Relaxed structures from a DFT study of SiC adsorbed on Mo(110)

They can include metastable forms and reference structures, such as a clean host or a free molecule. Learned potentials proposed many of the starting structures, and made any amorphous part.

A slab (CMo64Si), relaxed in rev-vdW-DF2 with the first 32 atoms held:
66
Lattice="10.9074 0 0 -3.6358 10.2836 0 0 0 22.5" pbc="T T F"
Mo 0 0 6
Mo 2.727 0 6
Mo 5.454 0 6
Mo 8.181 0 6
Mo -0.909 2.571 6
Mo 1.818 2.571 6
Mo 4.545 2.571 6
Mo 7.272 2.571 6
Mo -1.818 5.142 6
Mo 0.909 5.142 6
Mo 3.636 5.142 6
Mo 6.363 5.142 6
Mo -2.727 7.713 6
Mo 0 7.713 6
Mo 2.727 7.713 6
Mo 5.454 7.713 6
Mo 0.909 1.285 8.226
Mo 3.636 1.285 8.226
Mo 6.363 1.285 8.226
Mo 9.089 1.285 8.226
Mo 0 3.856 8.226
Mo 2.727 3.856 8.226
Mo 5.454 3.856 8.226
Mo 8.181 3.856 8.226
Mo -0.909 6.427 8.226
Mo 1.818 6.427 8.226
Mo 4.545 6.427 8.226
Mo 7.272 6.427 8.226
Mo -1.818 8.998 8.226
Mo 0.909 8.998 8.226
Mo 3.636 8.998 8.226
Mo 6.363 8.998 8.226
Mo 1.827 2.584 10.449
Mo 5.457 7.687 10.446
Mo 4.535 10.249 10.447
Mo 2.725 0.001 10.463
Mo 5.446 0.001 10.454
Mo -0.899 2.577 10.466
Mo 4.547 2.572 10.451
Mo 7.266 2.579 10.452
Mo -1.816 5.141 10.478
Mo 3.644 5.138 10.476
Mo 6.377 5.138 10.47
Mo 0.914 5.157 10.454
Mo -0.008 7.713 10.46
Mo 2.72 7.711 10.47
Mo 8.168 7.717 10.485
Mo 7.256 10.275 10.474
Mo 0.949 1.268 12.637
Mo 3.649 1.285 12.603
Mo 6.303 1.299 12.61
Mo 8.929 1.303 12.572
Mo 2.755 3.846 12.591
Mo 0.014 3.855 12.647
Mo 5.48 3.854 12.605
Mo -0.916 6.43 12.618
Mo 1.811 6.42 12.584
Mo 7.291 6.438 12.615
Mo 4.577 6.458 12.595
Mo -1.734 8.951 12.613
Mo 0.899 9 12.614
Mo 3.635 8.989 12.573
Mo 8.171 3.85 12.674
Mo 6.399 9.086 12.741
C 10.394 0.452 13.914
Si -0.633 2.249 14.54

A slab (CMo64Si), relaxed in rev-vdW-DF2 with the first 32 atoms held:
66
Lattice="10.9074 0 0 -3.6358 10.2836 0 0 0 22.5" pbc="T T F"
Mo 0 0 6
Mo 2.727 0 6
Mo 5.454 0 6
Mo 8.181 0 6
Mo -0.909 2.571 6
Mo 1.818 2.571 6
Mo 4.545 2.571 6
Mo 7.272 2.571 6
Mo -1.818 5.142 6
Mo 0.909 5.142 6
Mo 3.636 5.142 6
Mo 6.363 5.142 6
Mo -2.727 7.713 6
Mo 0 7.713 6
Mo 2.727 7.713 6
Mo 5.454 7.713 6
Mo 0.909 1.285 8.226
Mo 3.636 1.285 8.226
Mo 6.363 1.285 8.226
Mo 9.089 1.285 8.226
Mo 0 3.856 8.226
Mo 2.727 3.856 8.226
Mo 5.454 3.856 8.226
Mo 8.181 3.856 8.226
Mo -0.909 6.427 8.226
Mo 1.818 6.427 8.226
Mo 4.545 6.427 8.226
Mo 7.272 6.427 8.226
Mo -1.818 8.998 8.226
Mo 0.909 8.998 8.226
Mo 3.636 8.998 8.226
Mo 6.363 8.998 8.226
Mo 1.812 2.554 10.442
Mo 7.281 2.564 10.445
Mo 5.468 7.724 10.442
Mo 0 0 10.47
Mo 2.727 0.002 10.466
Mo 5.454 0.001 10.452
Mo -0.907 2.571 10.462
Mo 4.533 2.568 10.477
Mo -1.819 5.142 10.452
Mo 0.91 5.135 10.476
Mo 3.633 5.144 10.481
Mo 6.362 5.154 10.477
Mo -0.007 7.718 10.453
Mo 2.734 7.714 10.476
Mo 8.179 7.712 10.466
Mo 4.546 10.282 10.462
Mo 0.929 1.304 12.593
Mo 3.656 1.285 12.614
Mo 6.377 1.259 12.609
Mo 9.106 1.274 12.595
Mo 5.58 3.767 12.631
Mo -0.018 3.856 12.588
Mo 8.21 3.852 12.609
Mo -0.938 6.437 12.609
Mo 7.278 6.409 12.614
Mo -1.824 9.003 12.605
Mo 0.891 9.022 12.609
Mo 3.63 9.015 12.588
Mo 6.352 8.973 12.593
Mo 2.715 3.857 12.666
Mo 4.54 6.439 12.666
Mo 1.722 6.495 12.683
C 3.02 5.577 13.923
Si 4.383 4.613 14.665
